Relaxed structures from a DFT study of CH4 adsorbed on fluorinated β-Ga2O3(010), with 2.9 terminal F and 8.7 bridging F per nm²

They can include metastable forms and reference structures, such as a clean host or a free molecule. Learned potentials proposed many of the starting structures, and made any amorphous part.

A slab (CF32Ga48H4O56), relaxed in r2SCAN+rVV10 with the first 48 atoms held:
141
Lattice="11.595 0 0 -2.9132 11.8541 0 0 0 27" pbc="T T F"
F 0.421 1.846 5.002
F 6.207 1.847 5.006
F 2.45 10.017 5.001
F 8.243 10.016 5
F 1.438 5.93 5.186
F 7.235 5.929 5.186
F 4.337 5.929 5.371
F 10.134 5.93 5.371
Ga 0.072 5.023 6.224
Ga 5.868 5.022 6.224
Ga 2.802 6.839 6.224
Ga 8.6 6.838 6.224
F 1.545 0.019 6.572
F 7.342 0.02 6.572
Ga 1.179 1.976 6.566
Ga 6.975 1.976 6.567
O 1.456 3.825 6.609
F 4.438 3.794 6.647
O 7.253 3.825 6.608
F 10.237 3.793 6.646
O 1.418 8.035 6.608
O 7.216 8.034 6.609
F -1.565 8.067 6.646
F 4.232 8.066 6.645
Ga 1.692 9.885 6.566
Ga 7.489 9.884 6.566
F 1.327 11.842 6.574
F 7.125 11.844 6.573
O 0.003 5.939 7.832
O 2.871 5.923 7.832
O 5.801 5.938 7.832
O 8.669 5.922 7.832
O 2.711 2.022 7.922
O 8.508 2.022 7.923
Ga 2.882 4.02 7.894
Ga 8.68 4.019 7.893
Ga -0.009 7.841 7.893
Ga 5.79 7.84 7.894
O 0.161 9.838 7.921
O 5.959 9.839 7.92
Ga 4.268 1.071 8.055
Ga 10.066 1.071 8.054
O 0.104 1.823 8.086
O 5.9 1.823 8.087
O 2.77 10.037 8.085
O 8.567 10.038 8.085
Ga -1.396 10.79 8.053
Ga 4.402 10.79 8.053
Ga -0.034 4.85 9.322
Ga 5.765 4.851 9.324
Ga 2.908 7.008 9.328
Ga 8.704 7.011 9.322
O 4.158 3.973 9.375
O 9.957 3.969 9.373
O -1.285 7.89 9.374
O 4.514 7.888 9.375
O 1.538 3.849 9.471
O 7.337 3.848 9.472
O 1.335 8.011 9.471
O 7.133 8.013 9.47
O 4.264 0.061 9.589
O 10.062 0.061 9.588
Ga 1.341 1.858 9.562
Ga 7.139 1.857 9.562
Ga 1.532 10.002 9.559
Ga 7.329 10.002 9.561
O -1.392 11.799 9.588
O 4.406 11.799 9.588
Ga 2.987 4.08 10.893
Ga 8.787 4.076 10.891
O 0.064 5.871 10.865
O 5.867 5.87 10.867
O 2.807 5.992 10.873
O 8.609 5.988 10.864
Ga -0.113 7.783 10.891
Ga 5.684 7.784 10.897
O 2.791 2.086 10.983
O 8.588 2.085 10.986
O 0.082 9.775 10.983
O 5.879 9.778 10.985
Ga 4.362 1.085 11.129
Ga 10.159 1.08 11.132
O 0.169 1.96 11.08
O 5.97 1.96 11.081
O 2.7 9.9 11.076
O 8.5 9.897 11.079
Ga -1.491 10.777 11.13
Ga 4.306 10.778 11.13
O 4.228 4.11 12.367
O 10.024 4.107 12.369
Ga 0.061 4.86 12.398
Ga 5.857 4.867 12.404
Ga 2.824 7.003 12.413
Ga 8.611 7.005 12.394
O -1.348 7.748 12.371
O 4.455 7.748 12.368
O 1.614 3.904 12.531
O 7.41 3.91 12.54
O 1.261 7.949 12.537
O 7.053 7.95 12.525
O 1.458 0.013 12.621
O 7.26 0.009 12.624
Ga 1.447 1.914 12.56
Ga 7.245 1.911 12.561
Ga 7.216 9.94 12.558
Ga 1.422 9.95 12.555
O 7.21 11.843 12.622
O 1.41 11.853 12.621
F -0.113 2.135 13.814
F 5.688 2.137 13.81
O 8.674 2.105 13.845
F 2.97 9.736 13.792
F 8.784 9.72 13.804
O -0.004 9.755 13.841
O 2.872 2.108 13.85
Ga 3.152 3.954 13.885
Ga 8.941 3.954 13.883
F 0.079 5.938 13.88
F 2.762 5.895 13.876
F 8.585 5.914 13.867
F 5.872 5.95 13.891
Ga -0.26 7.903 13.883
Ga 5.516 7.901 13.916
O 5.799 9.747 13.86
Ga 4.259 0.91 14.23
Ga 10.053 0.904 14.228
Ga 4.407 10.941 14.229
Ga -1.384 10.951 14.226
F 5.791 0.003 15.086
F 8.674 11.85 15.085
F 2.893 0.002 15.269
F 8.687 0 15.27
F 4.466 7.801 15.316
H 7.48 8.141 15.266
F 3.936 4.089 15.439
F 9.645 4.107 15.472
F -0.975 7.768 15.47
H 6.722 6.742 16.14
C 7.402 7.588 16.211
H 8.407 7.239 16.437
H 7.04 8.275 16.972

A slab (CF32Ga48H4O56), relaxed in r2SCAN+rVV10 with the first 48 atoms held:
141
Lattice="11.595 0 0 -2.9132 11.8541 0 0 0 27" pbc="T T F"
F 0.421 1.846 5.002
F 6.207 1.847 5.006
F 2.45 10.017 5.001
F 8.243 10.016 5
F 1.438 5.93 5.186
F 7.235 5.929 5.186
F 4.337 5.929 5.371
F 10.134 5.93 5.371
Ga 0.072 5.023 6.224
Ga 5.868 5.022 6.224
Ga 2.802 6.839 6.224
Ga 8.6 6.838 6.224
F 1.545 0.019 6.572
F 7.342 0.02 6.572
Ga 1.179 1.976 6.566
Ga 6.975 1.976 6.567
O 1.456 3.825 6.609
F 4.438 3.794 6.647
O 7.253 3.825 6.608
F 10.237 3.793 6.646
O 1.418 8.035 6.608
O 7.216 8.034 6.609
F -1.565 8.067 6.646
F 4.232 8.066 6.645
Ga 1.692 9.885 6.566
Ga 7.489 9.884 6.566
F 1.327 11.842 6.574
F 7.125 11.844 6.573
O 0.003 5.939 7.832
O 2.871 5.923 7.832
O 5.801 5.938 7.832
O 8.669 5.922 7.832
O 2.711 2.022 7.922
O 8.508 2.022 7.923
Ga 2.882 4.02 7.894
Ga 8.68 4.019 7.893
Ga -0.009 7.841 7.893
Ga 5.79 7.84 7.894
O 0.161 9.838 7.921
O 5.959 9.839 7.92
Ga 4.268 1.071 8.055
Ga 10.066 1.071 8.054
O 0.104 1.823 8.086
O 5.9 1.823 8.087
O 2.77 10.037 8.085
O 8.567 10.038 8.085
Ga -1.396 10.79 8.053
Ga 4.402 10.79 8.053
Ga -0.034 4.85 9.322
Ga 5.765 4.851 9.324
Ga 2.908 7.008 9.328
Ga 8.704 7.011 9.322
O 4.158 3.973 9.375
O 9.957 3.969 9.373
O -1.285 7.89 9.374
O 4.514 7.888 9.375
O 1.539 3.849 9.471
O 7.337 3.848 9.472
O 1.335 8.011 9.471
O 7.133 8.013 9.47
O 4.264 0.061 9.589
O 10.062 0.061 9.588
Ga 1.341 1.858 9.562
Ga 7.139 1.858 9.562
Ga 1.532 10.002 9.559
Ga 7.33 10.002 9.561
O -1.391 11.799 9.588
O 4.406 11.799 9.588
Ga 2.987 4.08 10.893
Ga 8.787 4.076 10.891
O 0.064 5.871 10.865
O 5.867 5.87 10.867
O 2.808 5.992 10.873
O 8.61 5.988 10.864
Ga -0.113 7.783 10.891
Ga 5.684 7.784 10.897
O 2.791 2.086 10.983
O 8.588 2.085 10.985
O 0.082 9.775 10.983
O 5.879 9.778 10.985
Ga 4.362 1.085 11.129
Ga 10.159 1.08 11.132
O 0.169 1.96 11.08
O 5.97 1.96 11.081
O 2.701 9.899 11.076
O 8.5 9.897 11.079
Ga -1.491 10.777 11.13
Ga 4.306 10.778 11.13
O 4.228 4.111 12.367
O 10.024 4.107 12.37
Ga 0.061 4.86 12.398
Ga 5.857 4.867 12.403
Ga 2.824 7.003 12.414
Ga 8.612 7.005 12.394
O -1.347 7.748 12.372
O 4.455 7.748 12.368
O 1.614 3.904 12.531
O 7.41 3.91 12.54
O 1.261 7.949 12.537
O 7.053 7.95 12.525
O 1.458 0.014 12.621
O 7.26 0.009 12.624
Ga 1.447 1.915 12.559
Ga 7.245 1.911 12.561
Ga 7.216 9.941 12.558
Ga 1.423 9.95 12.556
O 7.21 11.843 12.622
O 1.41 11.853 12.621
F -0.112 2.135 13.814
O 2.872 2.108 13.85
F 5.688 2.137 13.809
O 8.674 2.105 13.845
F 2.97 9.736 13.792
F 8.784 9.72 13.804
O -0.004 9.755 13.841
Ga 3.152 3.954 13.885
Ga 8.94 3.955 13.883
F 0.079 5.938 13.88
F 2.763 5.895 13.876
F 5.873 5.95 13.891
F 8.585 5.914 13.867
Ga -0.259 7.903 13.883
Ga 5.518 7.901 13.916
O 5.799 9.747 13.86
Ga 4.259 0.911 14.23
Ga 10.053 0.904 14.228
Ga 4.407 10.941 14.229
Ga -1.384 10.952 14.226
F 5.791 0.003 15.086
F 8.674 11.85 15.085
F 2.893 0.003 15.269
F 8.687 0 15.27
F 4.469 7.8 15.318
H 7.489 8.142 15.266
F 3.936 4.089 15.439
F 9.643 4.108 15.473
F -0.97 7.767 15.472
H 6.732 6.738 16.131
C 7.406 7.588 16.209
H 8.41 7.243 16.442
H 7.035 8.272 16.968

A slab (CF32Ga48H4O56), relaxed in r2SCAN+rVV10 with the first 48 atoms held:
141
Lattice="11.595 0 0 -2.9132 11.8541 0 0 0 27" pbc="T T F"
F 0.421 1.846 5.002
F 6.207 1.847 5.006
F 2.45 10.017 5.001
F 8.243 10.016 5
F 1.438 5.93 5.186
F 7.235 5.929 5.186
F 4.337 5.929 5.371
F 10.134 5.93 5.371
Ga 0.072 5.023 6.224
Ga 5.868 5.022 6.224
Ga 2.802 6.839 6.224
Ga 8.6 6.838 6.224
F 1.545 0.019 6.572
F 7.342 0.02 6.572
Ga 1.179 1.976 6.566
Ga 6.975 1.976 6.567
O 1.456 3.825 6.609
F 4.438 3.794 6.647
O 7.253 3.825 6.608
F 10.237 3.793 6.646
O 1.418 8.035 6.608
O 7.216 8.034 6.609
F -1.565 8.067 6.646
F 4.232 8.066 6.645
Ga 1.692 9.885 6.566
Ga 7.489 9.884 6.566
F 1.327 11.842 6.574
F 7.125 11.844 6.573
O 0.003 5.939 7.832
O 2.871 5.923 7.832
O 5.801 5.938 7.832
O 8.669 5.922 7.832
O 2.711 2.022 7.922
O 8.508 2.022 7.923
Ga 2.882 4.02 7.894
Ga 8.68 4.019 7.893
Ga -0.009 7.841 7.893
Ga 5.79 7.84 7.894
O 0.161 9.838 7.921
O 5.959 9.839 7.92
Ga 4.268 1.071 8.055
Ga 10.066 1.071 8.054
O 0.104 1.823 8.086
O 5.9 1.823 8.087
O 2.77 10.037 8.085
O 8.567 10.038 8.085
Ga -1.396 10.79 8.053
Ga 4.402 10.79 8.053
Ga -0.033 4.85 9.322
Ga 5.765 4.852 9.326
Ga 2.908 7.008 9.328
Ga 8.705 7.011 9.321
O 4.158 3.974 9.376
O 9.957 3.969 9.373
O -1.285 7.891 9.374
O 4.514 7.887 9.375
O 1.539 3.849 9.471
O 7.337 3.849 9.472
O 1.335 8.011 9.47
O 7.133 8.012 9.47
O 4.264 0.061 9.589
O 10.062 0.061 9.588
Ga 1.341 1.858 9.562
Ga 7.139 1.858 9.562
Ga 1.532 10.002 9.56
Ga 7.329 10.002 9.561
O -1.391 11.799 9.588
O 4.406 11.799 9.588
Ga 2.988 4.08 10.894
Ga 8.787 4.076 10.89
O 0.063 5.871 10.864
O 5.868 5.87 10.869
O 2.807 5.992 10.873
O 8.61 5.988 10.862
Ga -0.112 7.783 10.891
Ga 5.683 7.784 10.897
O 2.791 2.087 10.984
O 8.587 2.085 10.985
O 0.082 9.775 10.982
O 5.879 9.777 10.983
Ga 4.362 1.084 11.129
Ga 10.159 1.081 11.132
O 0.169 1.96 11.08
O 5.968 1.963 11.08
O 2.701 9.899 11.077
O 8.5 9.896 11.079
Ga -1.491 10.777 11.13
Ga 4.306 10.778 11.13
O 4.228 4.116 12.371
O 10.025 4.103 12.366
Ga 0.06 4.86 12.397
Ga 5.857 4.872 12.41
Ga 2.823 7.002 12.414
Ga 8.612 7.008 12.39
O -1.347 7.75 12.37
O 4.455 7.744 12.37
O 1.613 3.904 12.531
O 7.41 3.911 12.541
O 1.26 7.949 12.537
O 7.053 7.951 12.527
O 1.457 0.013 12.621
O 7.256 0.011 12.622
Ga 1.446 1.914 12.559
Ga 7.242 1.913 12.56
Ga 1.422 9.95 12.555
Ga 7.218 9.94 12.559
O 7.209 11.843 12.622
O 1.409 11.852 12.621
F -0.113 2.133 13.814
O 2.871 2.108 13.848
F 5.686 2.138 13.809
O 8.671 2.102 13.845
F 2.968 9.735 13.794
F 8.783 9.718 13.804
O -0.005 9.754 13.841
O 5.79 9.751 13.85
Ga 3.148 3.955 13.887
Ga 8.943 3.951 13.881
F 0.078 5.939 13.879
F 2.761 5.897 13.878
F 8.594 5.913 13.863
F 5.883 5.953 13.9
Ga -0.262 7.902 13.883
Ga 5.516 7.907 13.915
Ga 4.255 0.911 14.229
Ga 10.052 0.904 14.228
Ga -1.387 10.949 14.226
Ga 4.402 10.945 14.227
F 5.788 0.004 15.086
F 8.669 11.847 15.086
F 2.889 0.002 15.268
H 7.432 7.446 15.299
F 4.487 7.794 15.328
F 5.774 11.85 15.27
F 3.922 4.086 15.446
F 9.66 4.1 15.464
F -0.976 7.767 15.47
H 7.147 9.049 16.073
C 7.404 8.005 16.242
H 8.412 7.931 16.644
H 6.679 7.542 16.905

A slab (CF32Ga48H4O56), relaxed in r2SCAN+rVV10 with the first 48 atoms held:
141
Lattice="11.595 0 0 -2.9132 11.8541 0 0 0 27" pbc="T T F"
F 0.421 1.846 5.002
F 6.207 1.847 5.006
F 2.45 10.017 5.001
F 8.243 10.016 5
F 1.438 5.93 5.186
F 7.235 5.929 5.186
F 4.337 5.929 5.371
F 10.134 5.93 5.371
Ga 0.072 5.023 6.224
Ga 5.868 5.022 6.224
Ga 2.802 6.839 6.224
Ga 8.6 6.838 6.224
F 1.545 0.019 6.572
F 7.342 0.02 6.572
Ga 1.179 1.976 6.566
Ga 6.975 1.976 6.567
O 1.456 3.825 6.609
F 4.438 3.794 6.647
O 7.253 3.825 6.608
F 10.237 3.793 6.646
O 1.418 8.035 6.608
O 7.216 8.034 6.609
F -1.565 8.067 6.646
F 4.232 8.066 6.645
Ga 1.692 9.885 6.566
Ga 7.489 9.884 6.566
F 1.327 11.842 6.574
F 7.125 11.844 6.573
O 0.003 5.939 7.832
O 2.871 5.923 7.832
O 5.801 5.938 7.832
O 8.669 5.922 7.832
O 2.711 2.022 7.922
O 8.508 2.022 7.923
Ga 2.882 4.02 7.894
Ga 8.68 4.019 7.893
Ga -0.009 7.841 7.893
Ga 5.79 7.84 7.894
O 0.161 9.838 7.921
O 5.959 9.839 7.92
Ga 4.268 1.071 8.055
Ga 10.066 1.071 8.054
O 0.104 1.823 8.086
O 5.9 1.823 8.087
O 2.77 10.037 8.085
O 8.567 10.038 8.085
Ga -1.396 10.79 8.053
Ga 4.402 10.79 8.053
Ga -0.033 4.85 9.322
Ga 5.765 4.852 9.326
Ga 2.908 7.008 9.327
Ga 8.705 7.011 9.321
O 4.158 3.974 9.376
O 9.957 3.969 9.373
O -1.285 7.891 9.374
O 4.514 7.887 9.375
O 1.539 3.849 9.471
O 7.337 3.849 9.471
O 1.335 8.011 9.47
O 7.133 8.012 9.47
O 4.264 0.061 9.588
O 10.062 0.061 9.588
Ga 1.342 1.858 9.562
Ga 7.139 1.858 9.562
Ga 1.532 10.002 9.56
Ga 7.329 10.002 9.561
O -1.391 11.799 9.588
O 4.406 11.799 9.588
Ga 2.988 4.08 10.894
Ga 8.787 4.076 10.89
O 0.063 5.871 10.864
O 5.868 5.87 10.869
O 2.807 5.992 10.873
O 8.611 5.989 10.863
Ga -0.112 7.783 10.891
Ga 5.683 7.784 10.897
O 2.791 2.087 10.984
O 8.587 2.085 10.985
O 0.082 9.775 10.982
O 5.879 9.777 10.983
Ga 4.362 1.084 11.129
Ga 10.159 1.081 11.131
O 0.169 1.96 11.08
O 5.968 1.963 11.079
O 2.701 9.899 11.077
O 8.5 9.896 11.079
Ga -1.491 10.777 11.13
Ga 4.306 10.777 11.13
O 4.228 4.115 12.371
O 10.025 4.103 12.366
Ga 0.06 4.86 12.397
Ga 5.857 4.871 12.41
Ga 2.823 7.001 12.413
Ga 8.613 7.008 12.391
O -1.347 7.75 12.37
O 4.455 7.744 12.37
O 1.614 3.904 12.531
O 7.41 3.911 12.541
O 1.261 7.949 12.537
O 7.053 7.951 12.528
O 1.457 0.013 12.621
O 7.256 0.011 12.622
Ga 1.446 1.914 12.559
Ga 7.242 1.913 12.56
Ga 1.422 9.95 12.555
Ga 7.218 9.94 12.559
O 7.209 11.843 12.622
O 1.409 11.852 12.621
F -0.113 2.133 13.813
O 2.871 2.108 13.848
F 5.686 2.138 13.809
O 8.671 2.102 13.845
F 2.968 9.735 13.795
F 8.783 9.718 13.804
O -0.005 9.754 13.841
O 5.79 9.752 13.849
Ga 3.148 3.955 13.887
Ga 8.944 3.95 13.881
F 0.078 5.938 13.879
F 2.761 5.897 13.878
F 8.594 5.912 13.863
F 5.883 5.953 13.899
Ga -0.26 7.902 13.883
Ga 5.517 7.907 13.915
Ga 4.255 0.911 14.229
Ga 10.052 0.904 14.228
Ga -1.387 10.949 14.226
Ga 4.402 10.946 14.227
F 5.788 0.004 15.086
F 8.67 11.847 15.085
F 2.889 0.002 15.268
H 7.427 7.436 15.306
F 4.49 7.794 15.33
F 5.774 11.85 15.27
F 3.922 4.086 15.446
F 9.661 4.099 15.464
F -0.972 7.766 15.472
H 7.134 9.046 16.065
C 7.409 8.009 16.242
H 8.424 7.954 16.628
H 6.701 7.545 16.922
